Relaxed structures from a DFT study of the intrinsic stacking fault on (111) in a random zinc-blende GaAs0.75Sb0.25 alloy

They can include metastable forms and reference structures, such as a clean host or a free molecule. Learned potentials proposed many of the starting structures, and made any amorphous part.

The alloy (54 As, 72 Ga and 18 Sb atoms), relaxed in r2SCAN:
144
Lattice="12.2726 -7.0856 0 0 14.1711 0 -2.0454 1.1809 20.0724" pbc="T T T"
Ga 4.105 2.343 0.287
Ga 2.178 5.856 0.267
Ga 8.153 2.344 0.418
Ga 6.183 5.879 0.417
Ga 4.218 9.389 0.352
Ga 8.19 9.414 0.423
Ga 6.114 -1.194 0.461
Ga 10.082 -1.232 0.46
Ga 2.177 -1.107 0.538
Ga 0.006 2.483 0.5
Ga 12.157 2.474 0.513
Ga 10.124 5.85 0.487
As 8.209 -4.726 2.931
As 10.143 -1.187 2.946
Sb 4.105 2.298 2.908
As 8.236 2.35 2.912
Sb 2.028 5.885 2.881
As 6.243 5.906 2.903
As 6.167 -1.2 2.962
As -0.066 2.342 2.974
As 10.204 5.902 2.971
As -0.086 9.544 2.974
Sb 4.118 9.482 2.958
As 2.034 12.994 3.016
Ga -0.129 7.182 3.648
Ga 6.261 3.573 3.681
Ga 4.218 7.009 3.75
Ga 6.267 -3.498 3.833
Ga 10.202 -3.541 3.783
Ga 4.121 -0.152 3.848
Ga 8.152 0.023 3.797
Ga 1.939 3.45 3.808
Ga 10.181 3.584 3.817
Ga 8.216 7.12 3.791
Ga 1.936 10.668 3.844
Ga -0.032 14.162 3.771
As 1.984 3.428 6.236
As 10.182 -3.576 6.261
As 6.174 -3.506 6.302
As 4.086 -0.082 6.301
As 8.15 -0.019 6.293
Sb 6.186 3.517 6.284
As 10.228 3.591 6.292
Sb -0.058 7.104 6.256
Sb 4.13 7.11 6.343
As 8.247 7.145 6.281
As 2.018 10.689 6.323
As -0.024 14.152 6.256
Ga 2.035 1.099 7.021
Ga -0.024 4.59 7.016
Ga 10.265 -5.893 7.115
Ga 8.189 -2.356 7.12
Ga 6.104 1.044 7.149
Ga 10.094 1.265 7.138
Ga 3.956 4.613 7.071
Ga 8.29 4.839 7.145
Ga -0.011 11.831 7.136
Ga 4.092 11.773 7.133
Ga 2.018 8.394 7.198
Ga 6.287 8.351 7.172
As 8.128 -2.372 9.59
Sb 2.05 1.114 9.649
As 6.16 1.123 9.618
As 10.189 1.258 9.592
Sb -0.033 4.738 9.615
As 8.274 4.773 9.592
As 10.208 8.249 9.614
As 6.2 8.343 9.636
As -0.014 11.8 9.623
As 4.102 11.751 9.615
Sb 4.127 4.714 9.657
As 2.034 8.345 9.67
Ga 10.073 -1.089 10.319
Ga 8.154 2.409 10.329
Ga 6.29 5.995 10.347
Ga 6.107 -1.213 10.429
Ga 8.227 -4.705 10.466
Ga 10.266 5.922 10.475
Ga 2.055 6.035 10.545
Ga 4.11 9.436 10.46
Ga -0.029 9.483 10.456
Ga 2.057 12.823 10.493
Ga -0.101 2.306 10.564
Ga 4.203 2.276 10.589
As 8.215 -4.739 12.945
As 6.038 -1.238 12.897
Sb 10.218 -1.198 12.915
Sb 8.146 2.379 12.941
As 0.045 9.524 12.937
As 4.076 9.462 12.938
As -0.001 2.327 13.019
As 4.048 2.305 13.049
As 2.054 5.934 12.999
Sb 6.136 5.925 12.966
As 10.289 5.954 12.954
As 2.052 12.955 12.968
Ga 8.025 -0.098 13.736
Ga 0.071 7.187 13.71
Ga 6.145 10.591 13.68
Ga 10.233 -3.642 13.836
Ga 0.053 -0.01 13.772
Ga 4.054 -0.047 13.817
Ga 2.02 3.546 13.806
Ga 10.307 3.622 13.785
Ga 8.281 7.118 13.835
Ga 4.02 7.168 13.839
Ga 2.086 10.647 13.799
Ga 6.009 3.494 13.928
As 0.021 0.002 16.231
As 10.226 3.656 16.241
As 10.253 -3.62 16.305
As 4.035 0.015 16.304
Sb 8.116 0.009 16.327
As 2.062 3.51 16.3
Sb 0.053 7.109 16.306
As 4.121 7.068 16.312
As 8.219 7.061 16.305
Sb 6.141 10.6 16.303
As 2.062 10.654 16.282
As 6.095 3.558 16.383
Ga 0.01 11.842 17.009
Ga 2.019 1.159 17.112
Ga 10.214 1.363 17.055
Ga 0.005 4.597 17.129
Ga 8.173 4.735 17.135
Ga 10.258 8.213 17.065
Ga 4.019 -2.288 17.175
Ga 5.984 1.229 17.23
Ga 4.064 4.736 17.151
Ga 6.167 8.135 17.174
Ga 2.198 8.337 17.173
Ga 8.301 -2.434 17.257
As 2.093 1.179 19.618
As 0.017 4.69 19.602
As 4.095 4.726 19.64
As 8.101 4.73 19.647
As 2.163 8.246 19.631
Sb 0.028 11.827 19.632
Sb 10.228 -5.89 19.694
As 8.169 -2.377 19.728
As 4.142 -2.348 19.657
As 6.053 1.177 19.706
Sb 10.185 1.203 19.667
As 6.13 8.24 19.667

The alloy (54 As, 72 Ga and 18 Sb atoms), relaxed in r2SCAN:
144
Lattice="12.2726 -7.0856 0 0 14.1711 0 0 -2.3619 20.074" pbc="T T T"
Ga 6.099 -1.207 0.306
Ga 4.11 2.347 0.268
Ga 6.16 5.882 0.306
Ga 8.191 -4.769 0.423
Ga 10.107 -1.238 0.441
Ga 8.15 2.358 0.397
Ga 2.164 5.895 0.422
Ga 12.271 -4.599 0.504
Ga 2.169 -1.104 0.509
Ga 12.152 2.456 0.54
Ga 10.122 5.851 0.481
Ga 4.206 9.373 0.518
As 8.226 -4.75 2.938
Sb 6.137 -1.248 2.921
As 10.259 -1.201 2.923
Sb 4.061 2.341 2.884
As 8.281 2.373 2.891
Sb 6.158 5.94 2.926
As 2.008 5.972 2.912
As 12.227 -4.696 2.976
As 2.002 -1.212 2.978
As 12.244 2.394 3.005
As 10.245 5.903 2.967
As 4.074 9.415 3.004
Ga 8.293 0.039 3.681
Ga 12.251 0.03 3.748
Ga 6.257 3.471 3.733
Ga 1.944 3.653 3.695
Ga 12.264 -7.078 3.764
Ga 6.166 -3.713 3.823
Ga 10.2 -3.524 3.803
Ga 3.985 -0.089 3.827
Ga 10.245 3.583 3.821
Ga 8.3 7.132 3.834
Ga 2.029 10.615 3.785
Ga 3.988 7.101 3.855
As 12.232 -7.118 6.249
As 4.033 -0.11 6.25
As 0.013 7.128 6.248
As 6.133 -3.631 6.285
As 10.195 -3.566 6.296
Sb 8.228 -0.023 6.284
Sb 1.997 3.565 6.29
Sb 6.174 3.57 6.332
As 10.287 3.6 6.3
As 4.066 7.14 6.33
As 8.211 7.122 6.302
As 2.032 10.607 6.264
Ga 4.089 -2.444 7.023
Ga 2.021 1.045 7.024
Ga 10.234 -5.903 7.115
Ga 8.146 -2.5 7.141
Ga 12.138 -2.271 7.131
Ga 6.004 1.078 7.077
Ga 10.345 1.285 7.131
Ga 6.135 8.233 7.137
Ga 2.034 8.283 7.13
Ga 0.041 11.823 7.11
Ga 8.325 4.81 7.178
Ga 4.072 4.853 7.216
As 10.171 -5.913 9.586
As 8.202 -2.414 9.615
As 12.23 -2.279 9.586
Sb 2.011 1.196 9.622
As 10.319 1.229 9.582
As 12.252 4.708 9.611
As 8.242 4.806 9.64
As 6.146 8.213 9.618
As 2.029 8.258 9.618
Sb 4.096 -2.425 9.651
Sb 6.172 1.176 9.662
As 4.081 4.808 9.681
Ga 12.117 -4.628 10.312
Ga 10.199 -1.131 10.328
Ga 8.336 2.456 10.344
Ga 8.152 -4.751 10.427
Ga 4.1 2.496 10.547
Ga 2.012 5.943 10.454
Ga 6.156 5.898 10.468
Ga 10.273 5.927 10.467
Ga 4.1 9.282 10.493
Ga 0.038 9.464 10.468
Ga 6.246 -1.265 10.596
Ga 1.942 -1.24 10.568
As 8.089 -4.78 12.895
Sb 12.267 -4.745 12.908
Sb 10.199 -1.167 12.94
As 6.124 5.919 12.943
As 10.267 5.888 12.948
As 2.089 5.976 12.935
As 0.062 9.488 12.948
As 2.045 -1.227 13.023
As 4.103 2.39 12.998
Sb 8.179 2.385 12.965
As 4.099 9.408 12.969
As 6.092 -1.242 13.058
Ga 10.078 -3.643 13.735
Ga 2.119 3.639 13.705
Ga 8.194 7.051 13.676
Ga 6.103 -3.597 13.827
Ga 0.015 -0.099 13.842
Ga 4.059 0.006 13.804
Ga 10.33 3.571 13.829
Ga 4.128 7.1 13.791
Ga 0.085 7.162 13.793
Ga 2.095 10.604 13.775
Ga 8.06 -0.049 13.917
Ga 6.062 3.629 13.852
As 2.057 10.617 16.235
As 6.08 -3.538 16.317
Sb 10.172 -3.532 16.325
As 0.035 -0.068 16.316
As 4.091 -0.021 16.294
As 6.151 3.539 16.328
As 10.268 3.517 16.295
Sb 2.098 3.567 16.301
As 4.096 7.106 16.273
Sb 8.186 7.063 16.296
As 0.007 7.199 16.254
As 8.147 0.02 16.367
Ga 2.064 8.29 17.043
Ga 4.051 -2.374 17.08
Ga 6.109 1.187 17.122
Ga 10.226 1.194 17.136
Ga -0.001 4.903 17.062
Ga 0.029 11.761 17.061
Ga 8.042 -2.308 17.213
Ga 2.048 1.08 17.168
Ga 8.221 4.597 17.155
Ga 4.214 4.809 17.197
Ga 6.046 8.31 17.18
Ga 10.345 -5.978 17.254
As 4.115 -2.351 19.567
As 6.137 1.176 19.597
As 8.18 4.696 19.639
As 10.209 -5.925 19.721
As 8.118 -2.36 19.682
Sb 12.245 -2.341 19.675
As 2.059 1.189 19.658
As 10.157 1.187 19.651
As 4.166 4.729 19.666
Sb 12.265 4.746 19.686
As 6.157 8.231 19.664
Sb 2.085 8.262 19.682

The alloy (54 As, 72 Ga and 18 Sb atoms), relaxed in r2SCAN:
144
Lattice="12.2726 -7.0856 0 0 14.1711 0 2.0454 1.1809 20.0748" pbc="T T T"
Ga 8.127 2.334 0.282
Ga 6.167 5.855 0.28
Ga 8.186 9.418 0.274
Ga 4.098 2.349 0.433
Ga 2.156 5.871 0.444
Ga 10.142 5.853 0.44
Ga 12.281 -4.593 0.51
Ga 6.108 -1.196 0.471
Ga 10.097 -1.24 0.463
Ga 2.174 -1.099 0.524
Ga 12.172 2.443 0.515
Ga 4.211 9.401 0.477
As 4.027 2.31 2.933
Sb 8.194 2.303 2.905
As 2.017 5.899 2.936
Sb 6.111 5.878 2.893
As 10.315 5.905 2.919
As 4.05 9.505 2.947
Sb 8.194 9.484 2.906
As 12.312 -4.687 2.984
As 6.089 -1.203 2.976
As 10.244 -1.203 2.958
As 12.314 2.376 2.973
As 2.065 13.014 2.992
Ga 10.332 3.585 3.724
Ga 8.297 7.022 3.744
Ga 3.985 7.176 3.695
Ga 10.336 -3.494 3.835
Ga 8.184 -0.161 3.813
Ga 4.078 -0.007 3.81
Ga 12.256 0.012 3.766
Ga 6.018 3.435 3.791
Ga 2.057 3.55 3.79
Ga 12.314 7.129 3.772
Ga 2.04 10.67 3.782
Ga 6.032 10.654 3.849
As 6.071 3.425 6.225
As 10.253 -3.51 6.302
As 8.167 -0.087 6.278
As 4.081 -0.014 6.282
As 12.247 -0.027 6.272
As 2.016 3.511 6.266
Sb 10.268 3.521 6.315
Sb 4.04 7.102 6.29
Sb 8.217 7.118 6.339
As 12.34 7.145 6.269
As 2.063 10.676 6.27
As 6.113 10.69 6.327
Ga 6.136 1.104 7.032
Ga 4.075 4.586 7.031
Ga 8.18 -2.394 7.137
Ga 12.279 -2.36 7.108
Ga 10.192 1.032 7.13
Ga 2.083 1.192 7.114
Ga 8.033 4.621 7.07
Ga 12.392 4.839 7.133
Ga 1.909 8.354 7.131
Ga 4.084 11.829 7.14
Ga 10.378 8.347 7.172
Ga 6.112 8.4 7.212
As 8.189 -2.417 9.617
As 12.213 -2.372 9.582
As 10.246 1.121 9.606
As 2.019 1.161 9.615
Sb 4.057 4.735 9.626
As 12.364 4.775 9.585
As 1.999 8.345 9.586
As 10.288 8.343 9.637
As 4.075 11.797 9.626
Sb 6.14 1.116 9.656
Sb 8.207 4.719 9.657
As 6.123 8.347 9.68
Ga 12.239 2.412 10.32
Ga 1.888 5.997 10.308
Ga 10.376 5.995 10.345
Ga 10.196 -1.21 10.429
Ga 12.315 -4.701 10.47
Ga 6.145 -1.348 10.495
Ga 8.201 9.439 10.464
Ga 4.056 9.481 10.457
Ga 2.085 13.005 10.477
Ga 3.984 2.299 10.564
Ga 8.294 2.278 10.589
Ga 6.142 6.038 10.553
As 10.133 -1.23 12.897
Sb 12.241 2.387 12.933
Sb 2.041 5.889 12.904
As 4.138 9.517 12.938
As 8.173 9.464 12.94
As 12.313 -4.731 12.951
As 6.145 -1.219 12.969
As 4.091 2.319 13.016
As 6.147 5.933 13.003
Sb 10.224 5.929 12.97
As 2.118 13.035 12.956
As 8.142 2.309 13.051
Ga 10.237 -3.571 13.685
Ga 12.124 -0.089 13.723
Ga 4.164 7.18 13.714
Ga 4.151 -0.014 13.785
Ga 8.141 -0.043 13.816
Ga 2.065 3.451 13.839
Ga 6.102 3.543 13.798
Ga 12.38 7.118 13.821
Ga 6.176 10.642 13.793
Ga 2.132 10.704 13.79
Ga 10.104 3.496 13.932
Ga 8.105 7.174 13.852
As 4.119 0.003 16.249
As 2.055 10.734 16.249
Sb 10.225 -3.56 16.306
As 8.11 0.015 16.305
Sb 12.215 0.018 16.31
As 2.094 3.478 16.31
As 6.13 3.509 16.291
Sb 4.143 7.101 16.314
As 8.186 7.075 16.326
As 12.32 7.058 16.283
As 6.141 10.648 16.275
As 10.183 3.554 16.387
Ga 4.108 11.84 17.027
Ga 2.079 1.137 17.052
Ga 6.109 1.179 17.139
Ga 8.126 4.72 17.118
Ga 12.276 4.734 17.123
Ga 10.264 8.126 17.129
Ga 2.043 8.44 17.068
Ga 12.407 -2.425 17.229
Ga 8.079 -2.289 17.173
Ga 10.072 1.206 17.212
Ga 4.109 4.612 17.189
Ga 6.255 8.352 17.21
As 8.139 4.696 19.591
As 12.209 4.719 19.629
As 10.227 8.223 19.602
As 12.278 -2.37 19.69
As 8.193 -2.347 19.652
As 10.146 1.144 19.682
Sb 2.055 1.213 19.675
As 6.186 1.207 19.659
As 4.124 4.714 19.69
Sb 2.016 8.267 19.682
As 6.208 8.268 19.682
Sb 4.128 11.821 19.657

The alloy (54 As, 72 Ga and 18 Sb atoms), relaxed in r2SCAN:
144
Lattice="12.2726 -7.0856 0 0 14.1711 0 0 -2.3619 20.0746" pbc="T T T"
Ga 4.109 4.742 0.232
Ga 6.116 1.221 0.263
Ga 6.152 8.277 0.305
Ga 8.183 -2.354 0.383
Ga 2.156 1.191 0.444
Ga 10.118 1.236 0.445
Ga 8.162 4.741 0.401
Ga 10.108 -5.883 0.481
Ga 12.26 -2.501 0.451
Ga 4.201 -2.277 0.468
Ga 12.157 4.635 0.507
Ga 2.18 8.191 0.515
As 8.226 -2.38 2.881
As 12.218 -2.386 2.934
As 1.993 1.127 2.917
Sb 6.146 1.174 2.876
As 10.267 1.206 2.925
As 8.284 4.74 2.902
Sb 4.055 4.759 2.854
Sb 6.153 8.299 2.94
As 10.234 -5.911 2.967
As 4.08 -2.351 2.952
As 12.254 4.69 2.975
As 2.026 8.283 2.986
Ga 12.244 -7.126 3.746
Ga 8.313 -0.066 3.666
Ga 1.941 3.466 3.682
Ga 6.254 3.645 3.717
Ga 10.206 -3.567 3.793
Ga 6.168 -3.402 3.801
Ga 3.988 -0.035 3.766
Ga 10.246 3.526 3.812
Ga 8.281 7.037 3.826
Ga 0.002 7.078 3.75
Ga 2.033 10.628 3.77
Ga 3.992 7.157 3.897
As 12.234 -7.126 6.249
As 4.026 -0.098 6.215
As 6.132 -3.572 6.281
As 10.187 -3.571 6.3
Sb 8.229 -0.043 6.281
Sb 1.997 3.543 6.291
Sb 6.17 3.605 6.328
As 10.289 3.592 6.305
As 0.014 7.124 6.258
As 8.207 7.096 6.305
As 2.035 10.616 6.266
As 4.07 7.152 6.366
Ga 4.085 -2.418 7.032
Ga 2.022 1.033 7.039
Ga 6.001 1.091 7.038
Ga 10.232 -5.914 7.106
Ga 12.137 -2.282 7.129
Ga 10.341 1.277 7.134
Ga 2.03 8.292 7.141
Ga 6.145 8.26 7.116
Ga 0.04 11.819 7.119
Ga 8.148 -2.496 7.178
Ga 8.329 4.8 7.202
Ga 4.064 4.855 7.231
As 10.167 -5.92 9.582
As 8.208 -2.419 9.64
As 12.234 -2.287 9.586
Sb 2.011 1.182 9.633
Sb 6.17 1.182 9.632
As 10.318 1.221 9.587
As 12.249 4.702 9.623
As 6.151 8.228 9.606
As 2.026 8.258 9.628
Sb 4.09 -2.416 9.656
As 4.075 4.805 9.692
As 8.243 4.799 9.656
Ga 12.114 -4.637 10.307
Ga 10.207 -1.136 10.339
Ga 8.333 2.447 10.345
Ga 8.156 -4.755 10.442
Ga 4.102 2.49 10.547
Ga 2.008 5.942 10.464
Ga 6.154 5.908 10.458
Ga 10.272 5.926 10.476
Ga 4.102 9.289 10.487
Ga 0.034 9.46 10.48
Ga 6.245 -1.254 10.586
Ga 1.937 -1.246 10.586
As 8.092 -4.775 12.909
Sb 12.265 -4.748 12.904
As 6.123 5.931 12.935
As 2.089 5.978 12.946
As 2.044 -1.224 13.037
As 6.094 -1.227 13.048
Sb 10.202 -1.166 12.95
As 4.105 2.391 12.998
Sb 8.176 2.385 12.964
As 10.261 5.892 12.957
As 4.1 9.42 12.964
As 0.062 9.489 12.962
Ga 10.085 -3.643 13.747
Ga 2.116 3.632 13.704
Ga 8.188 7.054 13.69
Ga 6.101 -3.581 13.817
Ga 0.01 -0.1 13.846
Ga 4.062 0.007 13.81
Ga 6.063 3.638 13.842
Ga 10.324 3.57 13.83
Ga 4.129 7.112 13.788
Ga 0.085 7.16 13.808
Ga 2.097 10.607 13.788
Ga 8.061 -0.047 13.921
As 6.082 -3.512 16.307
Sb 10.183 -3.549 16.339
As 0.03 -0.088 16.316
As 4.102 -0.025 16.303
Sb 2.1 3.537 16.301
As 6.148 3.547 16.319
As 10.254 3.503 16.296
As 4.104 7.123 16.268
Sb 8.171 7.062 16.313
As 0.007 7.18 16.27
As 2.063 10.615 16.25
As 8.145 0.016 16.372
Ga 2.063 8.282 17.04
Ga 4.056 -2.368 17.107
Ga 6.113 1.205 17.117
Ga 10.222 1.18 17.134
Ga 0.017 4.879 17.075
Ga 0.014 11.739 17.054
Ga 8.057 -2.312 17.207
Ga 2.049 1.041 17.169
Ga 8.212 4.593 17.161
Ga 4.203 4.82 17.159
Ga 6.046 8.36 17.174
Ga 10.344 -6 17.253
As 4.124 -2.346 19.593
As 2.064 1.139 19.642
As 6.147 1.209 19.578
As 10.155 1.178 19.635
As 4.152 4.736 19.604
As 8.165 4.702 19.635
As 6.149 8.296 19.642
As 10.206 -5.944 19.707
As 8.137 -2.353 19.661
Sb 12.267 -2.374 19.68
Sb 12.255 4.72 19.665
Sb 2.084 8.265 19.664

The alloy (54 As, 72 Ga and 18 Sb atoms), relaxed in r2SCAN:
144
Lattice="12.2726 -7.0856 0 0 14.1711 0 2.0454 1.1809 20.0743" pbc="T T T"
Ga 6.122 1.21 0.294
Ga 4.102 4.716 0.256
Ga 6.156 8.301 0.258
Ga 8.183 -2.343 0.412
Ga 10.106 1.208 0.44
Ga 8.14 4.729 0.376
Ga 12.279 -2.51 0.476
Ga 4.202 -2.265 0.482
Ga 2.165 1.202 0.471
Ga 12.166 4.647 0.491
Ga 2.157 8.202 0.49
Ga 10.121 8.293 0.452
As 8.219 -2.361 2.926
Sb 6.143 1.147 2.921
As 10.245 1.158 2.916
Sb 4.041 4.721 2.885
As 8.253 4.717 2.861
Sb 6.165 8.343 2.871
As 10.258 8.269 2.928
As 12.241 -2.403 2.969
As 2.008 1.142 2.955
As 12.269 4.713 2.955
As 1.983 8.309 2.953
As 4.081 11.841 2.974
Ga 10.251 3.504 3.671
Ga 8.285 7.041 3.689
Ga 3.992 7.188 3.72
Ga 10.207 -3.569 3.781
Ga 8.303 -0.066 3.797
Ga 3.977 -0.032 3.848
Ga 12.263 -0.022 3.765
Ga 1.934 3.447 3.827
Ga 6.247 3.613 3.767
Ga 12.259 7.068 3.756
Ga 2.042 10.647 3.772
Ga 6.155 10.782 3.836
As 6.114 3.461 6.212
As 10.229 -3.525 6.276
As 8.193 -0.075 6.276
As 4.063 -0.014 6.317
As 12.241 -0.031 6.282
As 1.995 3.491 6.302
Sb 10.254 3.506 6.287
Sb 4.049 7.107 6.316
Sb 8.212 7.114 6.308
As 12.336 7.138 6.268
As 2.067 10.676 6.272
As 6.132 10.715 6.329
Ga 6.15 1.121 7.001
Ga 4.083 4.579 7.017
Ga 8.19 -2.383 7.148
Ga 12.256 -2.371 7.105
Ga 8.053 4.634 7.102
Ga 12.381 4.828 7.119
Ga 1.907 8.353 7.136
Ga 10.198 1.038 7.157
Ga 2.067 1.181 7.155
Ga 10.367 8.339 7.161
Ga 6.129 8.414 7.211
Ga 4.088 11.828 7.153
As 8.197 -2.408 9.626
As 12.202 -2.377 9.581
Sb 6.142 1.125 9.636
As 10.254 1.124 9.627
As 2.013 1.154 9.644
Sb 4.062 4.727 9.617
As 12.361 4.766 9.577
As 2.003 8.343 9.591
As 10.285 8.343 9.628
As 4.079 11.793 9.636
Sb 8.221 4.729 9.677
As 6.131 8.356 9.68
Ga 12.246 2.41 10.335
Ga 1.886 5.988 10.295
Ga 10.199 -1.208 10.445
Ga 10.388 6.001 10.351
Ga 12.305 -4.704 10.476
Ga 6.148 -1.338 10.49
Ga 6.142 6.041 10.548
Ga 8.206 9.444 10.467
Ga 4.059 9.478 10.465
Ga 2.079 12.993 10.483
Ga 3.987 2.297 10.572
Ga 8.292 2.28 10.588
As 10.132 -1.233 12.91
Sb 12.244 2.376 12.947
Sb 2.035 5.876 12.893
As 4.135 9.514 12.947
As 8.17 9.467 12.943
As 12.299 -4.742 12.958
As 6.144 -1.212 12.965
As 4.088 2.316 13.025
As 8.137 2.311 13.048
As 6.145 5.933 12.998
Sb 10.223 5.93 12.97
As 2.108 13.024 12.965
Ga 10.233 -3.573 13.697
Ga 12.129 -0.102 13.739
Ga 4.157 7.171 13.706
Ga 4.144 -0.021 13.782
Ga 8.143 -0.038 13.817
Ga 2.052 3.442 13.838
Ga 6.104 3.547 13.803
Ga 12.374 7.11 13.837
Ga 8.105 7.176 13.85
Ga 6.176 10.649 13.791
Ga 2.13 10.697 13.81
Ga 10.105 3.496 13.921
As 4.116 -0.005 16.244
Sb 10.22 -3.559 16.32
As 8.124 0.04 16.303
Sb 12.227 0.001 16.33
As 2.073 3.464 16.31
As 6.144 3.52 16.297
As 12.311 7.048 16.301
Sb 4.146 7.082 16.301
As 8.194 7.089 16.326
As 2.058 10.724 16.273
As 6.156 10.664 16.274
As 10.192 3.564 16.373
Ga 2.071 1.12 17.049
Ga 4.117 11.832 17.032
Ga 6.102 1.183 17.114
Ga 8.153 4.743 17.116
Ga 12.272 4.722 17.143
Ga 2.06 8.419 17.072
Ga 8.094 -2.254 17.169
Ga 10.098 1.233 17.201
Ga 4.092 4.586 17.164
Ga 10.264 8.137 17.154
Ga 6.247 8.357 17.174
Ga 12.391 -2.443 17.261
As 8.196 -2.309 19.634
As 6.169 1.205 19.608
As 4.108 4.677 19.639
As 8.18 4.733 19.576
As 12.202 4.711 19.645
As 10.214 8.243 19.622
As 6.191 8.266 19.622
As 12.255 -2.386 19.719
Sb 2.046 1.187 19.658
As 10.173 1.183 19.656
Sb 2.032 8.238 19.675
Sb 4.137 11.819 19.653

The alloy (54 As, 72 Ga and 18 Sb atoms), relaxed in r2SCAN:
144
Lattice="12.2726 -7.0856 0 0 14.1711 0 -2.0454 1.1809 20.073" pbc="T T T"
Ga 4.103 4.722 0.238
Ga 6.122 1.207 0.282
Ga 6.171 8.292 0.288
Ga 8.183 -2.333 0.418
Ga 0 4.564 0.443
Ga 8.161 4.745 0.403
Ga 2.177 8.21 0.45
Ga 4.2 -2.27 0.482
Ga 2.163 1.189 0.465
Ga 10.086 1.234 0.453
Ga 12.156 4.633 0.516
Ga 10.11 8.286 0.469
As 8.22 -2.345 2.933
As 2.006 1.118 2.947
Sb 6.146 1.152 2.904
As 10.218 1.197 2.934
As -0.04 4.674 2.92
Sb 4.051 4.734 2.859
As 8.286 4.747 2.904
As 2.007 8.321 2.9
Sb 6.179 8.324 2.913
As 4.077 -2.337 2.972
As 10.237 8.256 2.951
As -0.018 11.777 2.987
Ga -0.002 7.082 3.608
Ga 1.942 3.445 3.748
Ga 6.268 3.627 3.707
Ga 3.979 7.187 3.735
Ga 10.202 -3.576 3.771
Ga 6.158 -3.389 3.823
Ga 8.288 -0.05 3.829
Ga 3.997 -0.037 3.838
Ga 10.245 3.522 3.807
Ga 8.289 7.048 3.831
Ga 2.039 10.637 3.784
Ga -0.03 14.136 3.751
As 1.981 3.43 6.202
Sb -0.032 7.093 6.24
As 10.185 -3.587 6.265
As 6.151 -3.484 6.303
As 4.063 -0.063 6.306
As 8.173 -0.039 6.322
Sb 6.186 3.528 6.31
As 10.241 3.578 6.294
Sb 4.098 7.138 6.338
As 8.266 7.126 6.316
As 2.041 10.68 6.296
As -0.015 14.149 6.253
Ga 2.026 1.116 7.036
Ga -0.019 4.585 7.014
Ga 10.278 -5.9 7.133
Ga 8.19 -2.371 7.132
Ga 6.105 1.042 7.139
Ga 10.117 1.253 7.14
Ga 3.941 4.628 7.055
Ga 6.28 8.356 7.148
Ga 0.006 11.823 7.119
Ga 4.08 11.788 7.145
Ga 8.303 4.825 7.172
Ga 2.01 8.405 7.233
As 8.123 -2.381 9.599
As 6.161 1.122 9.614
As 10.2 1.25 9.594
Sb -0.03 4.732 9.614
Sb 4.118 4.725 9.644
As 8.277 4.764 9.612
As 10.21 8.245 9.631
As 6.194 8.345 9.62
As -0.007 11.795 9.615
As 4.097 11.762 9.623
Sb 2.04 1.124 9.659
As 2.024 8.354 9.694
Ga 10.075 -1.099 10.313
Ga 8.162 2.397 10.332
Ga 6.286 5.998 10.337
Ga 6.107 -1.211 10.436
Ga 8.221 -4.712 10.474
Ga 10.276 5.914 10.48
Ga 2.051 6.037 10.549
Ga 4.111 9.442 10.459
Ga -0.034 9.488 10.475
Ga 2.053 12.83 10.496
Ga -0.106 2.307 10.583
Ga 4.203 2.283 10.58
As 6.045 -1.235 12.904
Sb 10.225 -1.211 12.908
Sb 8.159 2.369 12.945
As 4.08 9.464 12.936
As 0 2.322 13.034
As 4.052 2.31 13.042
As 2.058 5.932 13
Sb 6.132 5.928 12.958
As 10.298 5.941 12.962
As 8.213 9.427 12.954
As 0.047 9.518 12.955
As 2.055 12.958 12.969
Ga 8.04 -0.106 13.742
Ga 0.071 7.174 13.716
Ga 6.142 10.595 13.688
Ga 10.233 -3.647 13.847
Ga 0.055 -0.017 13.784
Ga 4.056 -0.04 13.815
Ga 2.021 3.548 13.807
Ga 10.312 3.613 13.81
Ga 8.284 7.107 13.827
Ga 4.018 7.174 13.845
Ga 2.089 10.651 13.795
Ga 6.018 3.495 13.913
As 0.017 0 16.243
As 10.247 -3.626 16.318
As 4.03 0.037 16.303
Sb 8.13 -0.004 16.332
As 2.057 3.52 16.3
As 10.231 3.639 16.271
As 8.212 7.047 16.293
Sb 0.05 7.086 16.312
As 4.101 7.087 16.32
Sb 6.12 10.61 16.312
As 2.06 10.669 16.276
As 6.098 3.564 16.367
Ga 0.017 11.839 17.025
Ga 2.008 1.181 17.111
Ga 10.231 1.337 17.081
Ga 4.067 4.745 17.124
Ga 8.175 4.725 17.137
Ga 6.168 8.136 17.149
Ga 10.242 8.2 17.058
Ga 4 -2.258 17.178
Ga 6.005 1.234 17.195
Ga 0.001 4.582 17.159
Ga 2.161 8.361 17.166
Ga 8.288 -2.45 17.26
As 4.109 -2.316 19.649
As 2.079 1.199 19.602
As 6.085 1.187 19.649
As 0.021 4.667 19.629
As 4.104 4.741 19.588
As 8.108 4.72 19.64
As 6.125 8.243 19.62
As 2.12 8.271 19.609
Sb 0.039 11.831 19.643
As 8.151 -2.396 19.716
Sb 10.203 1.163 19.686
Sb 10.217 8.262 19.672
